Relaxed structures from a DFT study of these cases:
- a 2-atom Cu cluster on α-cristobalite SiO2(101) with 4.9 Cl per nm²
- a single Cu adatom on α-cristobalite SiO2(101) with 4.9 Cl per nm²
- a 3-atom Cu cluster on α-cristobalite SiO2(101) with 4.9 Cl per nm²
- a 4-atom Cu cluster on α-cristobalite SiO2(101) with 4.9 Cl per nm²
- a 5-atom Cu cluster on α-cristobalite SiO2(101) with 4.9 Cl per nm²
- a 6-atom Cu cluster on α-cristobalite SiO2(101) with 4.9 Cl per nm²

They can include metastable forms and reference structures, such as a clean host or a free molecule. Learned potentials proposed many of the starting structures, and made any amorphous part.

A slab (Cl8Cu3H8O56Si32, net moment 1 μB), relaxed in r2SCAN+rVV10 with the first 40 atoms held:
107
Lattice="12.8567 0 0 -2.0524 12.6918 0 0 0 27.2" pbc="T T F"
H 7.08 2.814 2
H 3.353 5.987 2
H -0.375 9.16 2
H 8.755 12.333 2
H 1.73 0.184 2.474
H 10.859 3.357 2.474
H 7.132 6.53 2.474
H 3.405 9.703 2.474
O 5.86 1.102 3.332
O 2.133 4.275 3.332
O 11.262 7.448 3.332
O 7.535 10.621 3.332
Si 6.589 2.542 3.355
Si 2.862 5.715 3.355
Si -0.866 8.888 3.355
Si 8.264 12.061 3.355
Si 2.254 0.294 3.843
O 9.267 0.518 3.774
Si 11.383 3.467 3.843
O 5.539 3.691 3.774
Si 7.656 6.64 3.843
O 1.812 6.864 3.774
Si 3.929 9.813 3.843
O 10.941 10.037 3.774
O 0 2.816 3.898
O 9.129 5.989 3.898
O 5.402 9.162 3.898
O 1.675 12.335 3.898
Si 5.232 0.017 4.345
O 2.383 1.84 4.29
Si 1.505 3.19 4.345
O 11.512 5.013 4.29
Si 10.634 6.363 4.345
O 7.785 8.186 4.29
Si 6.907 9.536 4.345
O 4.058 11.359 4.29
O 7.806 2.578 4.414
O 4.078 5.75 4.414
O 0.351 8.923 4.414
O 9.48 12.096 4.414
Si 9.104 1.719 4.843
Si 5.377 4.893 4.842
Si 1.648 8.064 4.844
Si 10.778 11.237 4.844
O 10.407 2.674 4.866
O 6.68 5.848 4.866
O 2.953 9.019 4.866
O -0.775 12.193 4.866
O 5.259 0.649 5.835
O 1.535 3.817 5.836
O 10.674 6.992 5.834
O 6.936 10.166 5.836
O 8.908 1.107 6.321
O 5.177 4.303 6.328
O 1.451 7.455 6.323
O 10.579 10.626 6.322
Si 4.778 0.333 7.342
Si 1.059 3.524 7.35
Si 6.47 9.859 7.348
O 2.025 11.572 7.342
O 0.34 2.08 7.371
O 9.524 5.246 7.388
Si 10.213 6.704 7.354
O 5.786 8.391 7.351
O 7.367 3.794 7.728
O 11.06 0.586 7.777
Si 9.581 1.238 7.785
O 3.696 1.431 7.823
Si 5.875 4.398 7.783
O 0.018 4.657 7.825
O 3.609 6.956 7.76
Si 2.122 7.59 7.787
O 9.148 7.827 7.81
O -0.126 10.108 7.773
Si -1.603 10.763 7.785
O 5.398 10.965 7.832
O 9.727 2.783 8.221
O 2.268 9.137 8.219
O -1.456 12.314 8.207
O 6.037 0.396 8.348
Si 12.541 0.945 8.308
O 2.333 3.572 8.345
Si 8.837 4.122 8.315
O 5.972 5.941 8.269
Si 5.091 7.28 8.286
Si 1.358 10.461 8.299
O 11.475 6.785 8.355
O 7.726 9.93 8.357
O 8.64 0.442 8.818
Si 3.599 2.704 8.817
O 4.987 3.506 8.785
O 1.202 6.805 8.84
Si 8.998 9.062 8.843
O 10.32 9.982 8.837
Si 5.258 12.226 8.84
Si -0.128 5.898 8.856
Cl 12.469 1.581 10.226
Cl 8.703 4.74 10.23
Cl 5.037 8.118 10.177
Cl 1.287 11.115 10.212
Cl 3.296 1.959 10.718
Cl -0.436 5.256 10.735
Cl 8.705 8.406 10.723
Cl 4.973 11.623 10.741
Cu 4.336 6.218 11.149
Cu 3.736 4.076 11.411
Cu 5.503 4.915 12.68

A slab (Cl8Cu3H8O56Si32, net moment 1 μB), relaxed in r2SCAN+rVV10 with the first 40 atoms held:
107
Lattice="12.8567 0 0 -2.0524 12.6918 0 0 0 27.2" pbc="T T F"
H 7.08 2.814 2
H 3.353 5.987 2
H -0.375 9.16 2
H 8.755 12.333 2
H 1.73 0.184 2.474
H 10.859 3.357 2.474
H 7.132 6.53 2.474
H 3.405 9.703 2.474
O 5.86 1.102 3.332
O 2.133 4.275 3.332
O 11.262 7.448 3.332
O 7.535 10.621 3.332
Si 6.589 2.542 3.355
Si 2.862 5.715 3.355
Si -0.866 8.888 3.355
Si 8.264 12.061 3.355
Si 2.254 0.294 3.843
O 9.267 0.518 3.774
Si 11.383 3.467 3.843
O 5.539 3.691 3.774
Si 7.656 6.64 3.843
O 1.812 6.864 3.774
Si 3.929 9.813 3.843
O 10.941 10.037 3.774
O 0 2.816 3.898
O 9.129 5.989 3.898
O 5.402 9.162 3.898
O 1.675 12.335 3.898
Si 5.232 0.017 4.345
O 2.383 1.84 4.29
Si 1.505 3.19 4.345
O 11.512 5.013 4.29
Si 10.634 6.363 4.345
O 7.785 8.186 4.29
Si 6.907 9.536 4.345
O 4.058 11.359 4.29
O 7.806 2.578 4.414
O 4.078 5.75 4.414
O 0.351 8.923 4.414
O 9.48 12.096 4.414
Si 9.104 1.719 4.841
Si 5.375 4.891 4.843
Si 1.648 8.063 4.844
Si 10.781 11.24 4.84
O 10.407 2.674 4.865
O 6.679 5.848 4.865
O 2.951 9.02 4.865
O -0.774 12.195 4.864
O 5.261 0.634 5.841
O 1.532 3.822 5.833
O 10.663 6.992 5.834
O 6.942 10.155 5.842
O 8.903 1.112 6.319
O 5.177 4.282 6.321
O 1.442 7.455 6.322
O 10.597 10.639 6.322
Si 1.036 3.569 7.349
Si 10.172 6.716 7.345
O 5.663 8.452 7.34
Si 6.405 9.883 7.34
Si 4.767 0.382 7.356
O 0.301 2.133 7.385
O 9.423 5.288 7.37
O 1.981 11.634 7.406
O 11.045 0.613 7.785
Si 9.57 1.268 7.783
O 3.724 1.533 7.784
O 7.312 3.777 7.797
Si 5.839 4.439 7.787
O -0.005 4.717 7.788
O 3.575 6.93 7.795
Si 2.102 7.593 7.79
O 9.133 7.877 7.783
O -0.151 10.155 7.832
Si -1.622 10.823 7.796
O 5.379 11.049 7.773
O 9.713 2.824 8.19
O 5.989 5.998 8.182
O 2.258 9.155 8.184
O -1.454 12.375 8.194
Si 12.523 0.991 8.322
Si 8.797 4.142 8.315
Si 5.059 7.306 8.301
Si 1.349 10.47 8.318
O 6.016 0.443 8.377
O 2.294 3.625 8.359
O 11.41 6.773 8.369
O 7.622 9.902 8.404
O 8.621 0.494 8.826
Si 3.567 2.757 8.833
O 4.889 3.678 8.838
O 1.164 6.834 8.846
Si 8.961 9.108 8.805
O 10.209 10.108 8.808
Si 5.247 12.267 8.832
Si -0.164 5.924 8.862
Cl 12.439 1.592 10.246
Cl 8.741 4.765 10.236
Cl 5.021 7.944 10.219
Cl 1.426 11.111 10.276
Cl 3.285 2.073 10.706
Cl -0.438 5.21 10.718
Cl 8.742 8.403 10.728
Cl 5.002 11.585 10.71
Cu 0.112 9.427 11.088
Cu 10.969 8.411 11.231
Cu -0.464 8.3 13.05

A slab (Cl8Cu3H8O56Si32, net moment 1 μB), relaxed in r2SCAN+rVV10 with the first 40 atoms held:
107
Lattice="12.8567 0 0 -2.0524 12.6918 0 0 0 27.2" pbc="T T F"
H 7.08 2.814 2
H 3.353 5.987 2
H -0.375 9.16 2
H 8.755 12.333 2
H 1.73 0.184 2.474
H 10.859 3.357 2.474
H 7.132 6.53 2.474
H 3.405 9.703 2.474
O 5.86 1.102 3.332
O 2.133 4.275 3.332
O 11.262 7.448 3.332
O 7.535 10.621 3.332
Si 6.589 2.542 3.355
Si 2.862 5.715 3.355
Si -0.866 8.888 3.355
Si 8.264 12.061 3.355
Si 2.254 0.294 3.843
O 9.267 0.518 3.774
Si 11.383 3.467 3.843
O 5.539 3.691 3.774
Si 7.656 6.64 3.843
O 1.812 6.864 3.774
Si 3.929 9.813 3.843
O 10.941 10.037 3.774
O 0 2.816 3.898
O 9.129 5.989 3.898
O 5.402 9.162 3.898
O 1.675 12.335 3.898
Si 5.232 0.017 4.345
O 2.383 1.84 4.29
Si 1.505 3.19 4.345
O 11.512 5.013 4.29
Si 10.634 6.363 4.345
O 7.785 8.186 4.29
Si 6.907 9.536 4.345
O 4.058 11.359 4.29
O 7.806 2.578 4.414
O 4.078 5.75 4.414
O 0.351 8.923 4.414
O 9.48 12.096 4.414
Si 9.103 1.719 4.843
Si 5.376 4.893 4.843
Si 1.65 8.066 4.838
Si 10.777 11.238 4.844
O 10.406 2.676 4.867
O 6.683 5.844 4.865
O 2.952 9.021 4.865
O -0.775 12.192 4.865
O 5.268 0.643 5.832
O 1.539 3.813 5.839
O 6.939 10.182 5.829
O 10.672 6.955 5.855
O 8.902 1.121 6.325
O 5.168 4.298 6.325
O 1.453 7.452 6.313
O 10.575 10.631 6.323
Si 4.751 0.385 7.338
Si 1.038 3.539 7.347
O 5.734 8.435 7.316
Si 6.435 9.89 7.336
O 0.278 2.116 7.368
O 9.421 5.286 7.442
Si 10.167 6.716 7.369
O 1.954 11.646 7.374
O 3.705 1.539 7.743
O 11.028 0.605 7.81
Si 9.551 1.254 7.798
O 7.288 3.778 7.802
Si 5.81 4.443 7.8
O 0.004 4.707 7.782
O 3.596 6.965 7.787
Si 2.132 7.635 7.767
O 9.139 7.884 7.781
O -0.151 10.121 7.797
Si -1.621 10.789 7.79
O 5.379 11.022 7.795
O 9.688 2.811 8.229
O 5.975 5.996 8.216
O 2.275 9.191 8.153
O -1.472 12.346 8.192
Si 12.517 0.97 8.317
Si 8.765 4.121 8.329
Si 5.082 7.336 8.306
Si 1.338 10.491 8.309
O 5.999 0.432 8.36
O 2.263 3.586 8.392
O 11.402 6.755 8.418
O 7.683 9.954 8.36
O 8.598 0.481 8.832
Si 3.553 2.721 8.844
O 4.871 3.642 8.821
Si -0.126 5.937 8.812
O 1.159 6.894 8.817
Si 8.966 9.102 8.835
O 10.28 10.033 8.842
Si 5.22 12.253 8.837
Cl 12.466 1.599 10.237
Cl 5.041 8.095 10.17
Cl 1.279 11.056 10.245
Cl 8.654 4.709 10.302
Cl 3.307 1.927 10.671
Cl -0.244 5.25 10.741
Cl 8.694 8.399 10.702
Cl 4.943 11.614 10.723
Cu 6.399 4.895 11.148
Cu 2.132 5.238 11.189
Cu 4.281 5.198 11.923

A slab (Cl8Cu3H8O56Si32, net moment 1 μB), relaxed in PBEsol with the first 40 atoms held:
107
Lattice="12.8567 0 0 -2.0524 12.6918 0 0 0 27.2" pbc="T T F"
H 7.08 2.814 2
H 3.353 5.987 2
H -0.375 9.16 2
H 8.755 12.333 2
H 1.73 0.184 2.474
H 10.859 3.357 2.474
H 7.132 6.53 2.474
H 3.405 9.703 2.474
O 5.86 1.102 3.332
O 2.133 4.275 3.332
O 11.262 7.448 3.332
O 7.535 10.621 3.332
Si 6.589 2.542 3.355
Si 2.862 5.715 3.355
Si -0.866 8.888 3.355
Si 8.264 12.061 3.355
Si 2.254 0.294 3.843
O 9.267 0.518 3.774
Si 11.383 3.467 3.843
O 5.539 3.691 3.774
Si 7.656 6.64 3.843
O 1.812 6.864 3.774
Si 3.929 9.813 3.843
O 10.941 10.037 3.774
O 0 2.816 3.898
O 9.129 5.989 3.898
O 5.402 9.162 3.898
O 1.675 12.335 3.898
Si 5.232 0.017 4.345
O 2.383 1.84 4.29
Si 1.505 3.19 4.345
O 11.512 5.013 4.29
Si 10.634 6.363 4.345
O 7.785 8.186 4.29
Si 6.907 9.536 4.345
O 4.058 11.359 4.29
O 7.806 2.578 4.414
O 4.078 5.75 4.414
O 0.351 8.923 4.414
O 9.48 12.096 4.414
Si 1.653 8.066 4.85
Si 9.106 1.718 4.857
O 10.413 2.677 4.883
Si 5.378 4.891 4.855
O 6.688 5.846 4.881
O 2.959 9.023 4.882
Si 10.78 11.237 4.856
O -0.769 12.194 4.881
O 5.267 0.64 5.844
O 6.943 10.177 5.84
O 1.536 3.807 5.851
O 10.667 6.931 5.876
O 5.155 4.293 6.341
O 1.451 7.462 6.337
O 10.578 10.637 6.347
O 8.904 1.136 6.355
Si 4.753 0.384 7.36
O 0.27 2.119 7.406
Si 1.041 3.542 7.37
Si 10.172 6.711 7.405
O 5.735 8.434 7.354
Si 6.441 9.892 7.357
O 1.945 11.646 7.399
O 9.411 5.286 7.515
Si 9.546 1.262 7.841
O 3.702 1.544 7.768
O 7.281 3.752 7.814
Si 5.808 4.44 7.821
O 0.002 4.714 7.803
O 3.601 6.96 7.813
Si 2.138 7.646 7.797
O 9.146 7.893 7.808
O -0.15 10.112 7.839
Si -1.619 10.798 7.824
O 5.373 11.026 7.807
O 11.025 0.601 7.854
O 5.995 5.994 8.24
O 2.292 9.203 8.203
O -1.458 12.357 8.237
O 9.689 2.814 8.311
Si 5.087 7.332 8.35
O 5.998 0.44 8.395
Si 12.514 0.975 8.373
O 2.266 3.602 8.422
Si 8.739 4.117 8.398
O 7.685 9.967 8.394
Si 1.337 10.499 8.36
O 11.405 6.761 8.469
O 8.596 0.479 8.882
Si 3.553 2.724 8.88
O 4.874 3.651 8.869
Si -0.112 5.938 8.853
O 1.17 6.909 8.863
Si 8.97 9.107 8.875
O 10.284 10.048 8.891
Si 5.216 12.245 8.871
Cl 5.048 8.044 10.235
Cl 12.468 1.594 10.299
Cl 1.284 11.076 10.296
Cl 8.522 4.687 10.379
Cl 3.29 1.941 10.715
Cl 8.691 8.413 10.748
Cl -0.187 5.244 10.792
Cl 4.932 11.586 10.755
Cu 6.354 4.88 11.2
Cu 2.09 5.165 11.315
Cu 4.249 5.154 12.031

A slab (Cl8Cu3H8O56Si32, net moment 1 μB), relaxed in rev-vdW-DF2 with the first 40 atoms held:
107
Lattice="12.8567 0 0 -2.0524 12.6918 0 0 0 27.2" pbc="T T F"
H 7.08 2.814 2
H 3.353 5.987 2
H -0.375 9.16 2
H 8.755 12.333 2
H 1.73 0.184 2.474
H 10.859 3.357 2.474
H 7.132 6.53 2.474
H 3.405 9.703 2.474
O 5.86 1.102 3.332
O 2.133 4.275 3.332
O 11.262 7.448 3.332
O 7.535 10.621 3.332
Si 6.589 2.542 3.355
Si 2.862 5.715 3.355
Si -0.866 8.888 3.355
Si 8.264 12.061 3.355
Si 2.254 0.294 3.843
O 9.267 0.518 3.774
Si 11.383 3.467 3.843
O 5.539 3.691 3.774
Si 7.656 6.64 3.843
O 1.812 6.864 3.774
Si 3.929 9.813 3.843
O 10.941 10.037 3.774
O 0 2.816 3.898
O 9.129 5.989 3.898
O 5.402 9.162 3.898
O 1.675 12.335 3.898
Si 5.232 0.017 4.345
O 2.383 1.84 4.29
Si 1.505 3.19 4.345
O 11.512 5.013 4.29
Si 10.634 6.363 4.345
O 7.785 8.186 4.29
Si 6.907 9.536 4.345
O 4.058 11.359 4.29
O 7.806 2.578 4.414
O 4.078 5.75 4.414
O 0.351 8.923 4.414
O 9.48 12.096 4.414
Si 9.104 1.715 4.861
O 10.414 2.677 4.893
Si 5.377 4.888 4.863
O 6.69 5.846 4.891
Si 1.651 8.062 4.857
O 2.96 9.022 4.892
Si 10.778 11.234 4.862
O -0.768 12.194 4.891
O 5.273 0.646 5.845
O 6.94 10.188 5.84
O 1.535 3.821 5.851
O 10.669 6.964 5.865
O 8.892 1.105 6.349
O 1.441 7.436 6.338
O 10.567 10.617 6.348
O 5.164 4.28 6.35
O 5.724 8.439 7.347
Si 4.745 0.394 7.359
O 0.273 2.113 7.396
Si 1.024 3.551 7.368
Si 10.153 6.728 7.386
Si 6.426 9.904 7.356
O 1.948 11.645 7.408
O 9.41 5.285 7.464
O 3.685 1.558 7.748
O 11.036 0.562 7.831
Si 9.56 1.24 7.827
O 7.294 3.736 7.846
Si 5.819 4.431 7.833
O -0.031 4.715 7.802
O 3.602 6.919 7.808
Si 2.136 7.615 7.798
O 9.107 7.896 7.794
O -0.143 10.079 7.824
Si -1.613 10.774 7.821
O 5.352 11.039 7.805
O 6.014 5.992 8.244
O 2.31 9.179 8.185
O -1.434 12.339 8.224
O 9.728 2.805 8.255
Si 5.088 7.322 8.34
O 5.986 0.465 8.405
Si 12.525 0.955 8.356
O 2.249 3.62 8.429
Si 8.778 4.109 8.374
O 7.668 9.988 8.402
Si 1.346 10.474 8.351
O 11.388 6.791 8.451
O 8.6 0.486 8.886
Si 3.538 2.731 8.874
O 4.863 3.662 8.883
Si -0.147 5.943 8.856
O 1.162 6.886 8.871
Si 8.95 9.109 8.874
O 10.282 10.034 8.894
Si 5.207 12.262 8.876
Cl 5.018 8.046 10.229
Cl 12.453 1.57 10.292
Cl 1.274 11.021 10.304
Cl 8.677 4.685 10.36
Cl 3.28 1.917 10.704
Cl 8.672 8.395 10.749
Cl -0.296 5.254 10.793
Cl 4.926 11.601 10.767
Cu 6.39 4.823 11.383
Cu 2.123 5.256 11.473
Cu 4.283 5.148 12.25

A slab (Cl8Cu3H8O56Si32, net moment 1 μB), relaxed in PBEsol with the first 40 atoms held:
107
Lattice="12.8567 0 0 -2.0524 12.6918 0 0 0 27.2" pbc="T T F"
H 7.08 2.814 2
H 3.353 5.987 2
H -0.375 9.16 2
H 8.755 12.333 2
H 1.73 0.184 2.474
H 10.859 3.357 2.474
H 7.132 6.53 2.474
H 3.405 9.703 2.474
O 5.86 1.102 3.332
O 2.133 4.275 3.332
O 11.262 7.448 3.332
O 7.535 10.621 3.332
Si 6.589 2.542 3.355
Si 2.862 5.715 3.355
Si -0.866 8.888 3.355
Si 8.264 12.061 3.355
Si 2.254 0.294 3.843
O 9.267 0.518 3.774
Si 11.383 3.467 3.843
O 5.539 3.691 3.774
Si 7.656 6.64 3.843
O 1.812 6.864 3.774
Si 3.929 9.813 3.843
O 10.941 10.037 3.774
O 0 2.816 3.898
O 9.129 5.989 3.898
O 5.402 9.162 3.898
O 1.675 12.335 3.898
Si 5.232 0.017 4.345
O 2.383 1.84 4.29
Si 1.505 3.19 4.345
O 11.512 5.013 4.29
Si 10.634 6.363 4.345
O 7.785 8.186 4.29
Si 6.907 9.536 4.345
O 4.058 11.359 4.29
O 7.806 2.578 4.414
O 4.078 5.75 4.414
O 0.351 8.923 4.414
O 9.48 12.096 4.414
Si 1.651 8.061 4.844
Si 9.109 1.718 4.857
O 10.414 2.677 4.882
Si 5.381 4.893 4.86
O 6.685 5.854 4.881
O 2.954 9.024 4.88
Si 10.782 11.24 4.851
O -0.764 12.194 4.883
O 1.523 3.828 5.845
O 10.667 7.022 5.822
O 6.944 10.173 5.841
O 5.221 0.545 5.881
O 1.46 7.406 6.311
O 8.922 1.132 6.357
O 5.223 4.309 6.366
O 10.585 10.668 6.354
Si 4.821 0.486 7.446
Si 1.079 3.696 7.405
Si 10.236 6.819 7.371
Si 6.469 9.98 7.377
O 9.501 5.378 7.474
O 5.696 8.563 7.479
O 0.359 2.249 7.554
Si 2.166 7.653 7.743
O 11.112 0.669 7.796
Si 9.632 1.328 7.809
O 3.817 1.712 7.752
Si 5.907 4.521 7.83
O 3.627 6.954 7.794
O 9.164 7.978 7.767
O -0.099 10.199 7.782
Si -1.584 10.865 7.81
O 5.446 11.17 7.783
O 7.383 3.854 7.865
O 0.099 4.893 7.853
O 2 11.814 7.867
O 2.382 9.251 7.976
O 9.792 2.889 8.202
O 6.069 6.09 8.205
O -1.398 12.422 8.222
O 11.504 6.963 8.345
O 6.147 0.643 8.362
Si 12.572 1.043 8.4
O 2.38 3.788 8.376
Si 8.877 4.21 8.388
Si 5.09 7.365 8.369
O 7.733 10.062 8.388
Si 1.376 10.44 8.389
Si 9.015 9.176 8.848
O 8.723 0.569 8.917
Si 3.633 2.89 8.851
O 4.966 3.804 8.935
O 1.204 7.079 8.916
O 10.34 10.113 8.895
Si 5.314 12.385 8.853
Si -0.153 6.045 9.035
Cl 8.866 4.743 10.343
Cl 4.951 7.9 10.319
Cl 12.433 1.533 10.361
Cl 1.187 10.294 10.456
Cl 3.303 2.111 10.689
Cl 8.722 8.472 10.718
Cl 4.93 11.683 10.71
Cu 0.649 7.983 10.782
Cu -0.471 5.777 11.193
Cu -0.102 7.445 12.893
Cl 11.906 5.496 13.318

A slab (Cl8Cu3H8O56Si32, net moment 1 μB), relaxed in rev-vdW-DF2 with the first 40 atoms held:
107
Lattice="12.8567 0 0 -2.0524 12.6918 0 0 0 27.2" pbc="T T F"
H 7.08 2.814 2
H 3.353 5.987 2
H -0.375 9.16 2
H 8.755 12.333 2
H 1.73 0.184 2.474
H 10.859 3.357 2.474
H 7.132 6.53 2.474
H 3.405 9.703 2.474
O 5.86 1.102 3.332
O 2.133 4.275 3.332
O 11.262 7.448 3.332
O 7.535 10.621 3.332
Si 6.589 2.542 3.355
Si 2.862 5.715 3.355
Si -0.866 8.888 3.355
Si 8.264 12.061 3.355
Si 2.254 0.294 3.843
O 9.267 0.518 3.774
Si 11.383 3.467 3.843
O 5.539 3.691 3.774
Si 7.656 6.64 3.843
O 1.812 6.864 3.774
Si 3.929 9.813 3.843
O 10.941 10.037 3.774
O 0 2.816 3.898
O 9.129 5.989 3.898
O 5.402 9.162 3.898
O 1.675 12.335 3.898
Si 5.232 0.017 4.345
O 2.383 1.84 4.29
Si 1.505 3.19 4.345
O 11.512 5.013 4.29
Si 10.634 6.363 4.345
O 7.785 8.186 4.29
Si 6.907 9.536 4.345
O 4.058 11.359 4.29
O 7.806 2.578 4.414
O 4.078 5.75 4.414
O 0.351 8.923 4.414
O 9.48 12.096 4.414
Si 9.105 1.714 4.862
O 10.414 2.675 4.892
Si 5.378 4.888 4.862
O 6.687 5.849 4.892
Si 1.65 8.061 4.861
O 2.96 9.022 4.892
Si 10.778 11.233 4.861
O -0.767 12.193 4.892
O 5.264 0.647 5.85
O 1.525 3.83 5.847
O 10.665 7.001 5.844
O 6.947 10.178 5.842
O 8.899 1.093 6.348
O 5.177 4.262 6.345
O 10.569 10.612 6.346
O 1.442 7.455 6.353
Si 4.793 0.351 7.374
O 0.346 2.067 7.394
Si 1.04 3.536 7.371
O 9.466 5.257 7.397
Si 10.185 6.712 7.369
O 5.814 8.421 7.419
Si 6.488 9.895 7.373
O 2.067 11.562 7.407
O 3.667 6.927 7.728
O 11.073 0.548 7.792
Si 9.598 1.231 7.813
O 3.704 1.463 7.841
O 7.349 3.712 7.797
Si 5.872 4.392 7.812
Si 2.168 7.544 7.807
O 9.125 7.849 7.835
O -0.101 10.088 7.763
Si -1.589 10.748 7.809
O 5.399 11.013 7.827
O -0.05 4.639 7.85
O 9.774 2.79 8.235
O 6.053 5.947 8.246
O -1.409 12.305 8.236
Si 12.556 0.926 8.343
Si 8.831 4.105 8.344
Si 5.133 7.278 8.34
O 2.294 9.096 8.297
Si 1.376 10.425 8.33
O 6.05 0.451 8.398
O 2.31 3.612 8.384
O 11.46 6.786 8.38
O 7.753 10.005 8.385
O 1.301 6.658 8.847
O 8.659 0.467 8.89
Si 3.575 2.72 8.874
O 4.925 3.617 8.874
Si -0.133 5.907 8.886
Si 8.996 9.085 8.892
O 10.348 9.98 8.892
Si 5.266 12.248 8.881
Cl 12.459 1.528 10.283
Cl 8.736 4.727 10.279
Cl 4.974 7.875 10.276
Cl 1.286 11.214 10.256
Cl 3.277 2.089 10.778
Cl -0.473 5.044 10.759
Cl 8.674 8.432 10.776
Cl 4.964 11.579 10.77
Cu 0.225 9.397 11.14
Cu -0.442 7.24 11.387
Cu -1.035 8.809 13.058

A slab (Cl8Cu4H8O56Si32), relaxed in r2SCAN+rVV10 with the first 40 atoms held:
108
Lattice="12.8567 0 0 -2.0524 12.6918 0 0 0 27.2" pbc="T T F"
H 7.08 2.814 2
H 3.353 5.987 2
H -0.375 9.16 2
H 8.755 12.333 2
H 1.73 0.184 2.474
H 10.859 3.357 2.474
H 7.132 6.53 2.474
H 3.405 9.703 2.474
O 5.86 1.102 3.332
O 2.133 4.275 3.332
O 11.262 7.448 3.332
O 7.535 10.621 3.332
Si 6.589 2.542 3.355
Si 2.862 5.715 3.355
Si -0.866 8.888 3.355
Si 8.264 12.061 3.355
Si 2.254 0.294 3.843
O 9.267 0.518 3.774
Si 11.383 3.467 3.843
O 5.539 3.691 3.774
Si 7.656 6.64 3.843
O 1.812 6.864 3.774
Si 3.929 9.813 3.843
O 10.941 10.037 3.774
O 0 2.816 3.898
O 9.129 5.989 3.898
O 5.402 9.162 3.898
O 1.675 12.335 3.898
Si 5.232 0.017 4.345
O 2.383 1.84 4.29
Si 1.505 3.19 4.345
O 11.512 5.013 4.29
Si 10.634 6.363 4.345
O 7.785 8.186 4.29
Si 6.907 9.536 4.345
O 4.058 11.359 4.29
O 7.806 2.578 4.414
O 4.078 5.75 4.414
O 0.351 8.923 4.414
O 9.48 12.096 4.414
Si 9.103 1.717 4.843
Si 5.378 4.892 4.845
Si 1.65 8.065 4.841
Si 10.777 11.237 4.843
O 10.407 2.673 4.867
O 6.68 5.85 4.866
O 2.953 9.021 4.867
O -0.775 12.192 4.867
O 5.26 0.645 5.835
O 1.531 3.813 5.842
O 10.668 6.995 5.835
O 6.932 10.163 5.838
O 8.901 1.1 6.319
O 5.188 4.299 6.33
O 1.462 7.453 6.321
O 10.571 10.626 6.32
Si 4.751 0.364 7.341
O 0.263 2.096 7.341
Si 1.014 3.525 7.345
O 9.415 5.276 7.337
Si 10.142 6.716 7.335
Si 6.432 9.893 7.349
O 5.705 8.446 7.369
O 1.976 11.613 7.364
O 11.022 0.575 7.816
Si 9.557 1.257 7.788
O 3.68 1.49 7.777
O 7.316 3.777 7.827
Si 5.84 4.428 7.806
O -0.017 4.683 7.799
O 3.578 6.955 7.836
Si 2.106 7.619 7.794
O 9.102 7.869 7.772
O -0.149 10.112 7.791
Si -1.623 10.776 7.786
O 5.386 11.038 7.798
O 9.726 2.816 8.173
O 5.971 5.984 8.236
O 2.264 9.171 8.198
O -1.472 12.332 8.194
Si 12.513 0.955 8.307
Si 8.813 4.137 8.311
Si 5.071 7.31 8.319
Si 1.335 10.48 8.312
O 5.993 0.432 8.368
O 2.244 3.545 8.39
O 11.374 6.759 8.379
O 7.677 9.95 8.376
O 8.593 0.51 8.836
Si 3.553 2.718 8.823
O 4.881 3.611 8.8
Si -0.181 5.923 8.821
O 1.112 6.878 8.819
Si 8.961 9.084 8.834
O 10.282 10.009 8.833
Si 5.227 12.27 8.839
Cl 12.491 1.61 10.221
Cl 8.83 4.774 10.226
Cl 5.093 8.079 10.228
Cl 1.263 11.092 10.236
Cl 3.368 1.912 10.705
Cl -0.406 5.286 10.738
Cl 8.7 8.393 10.706
Cl 4.952 11.612 10.723
Cu 2.19 5.513 11.091
Cu 4.429 6.151 11.312
Cu 3.902 3.994 11.604
Cu 6.084 4.67 12.097
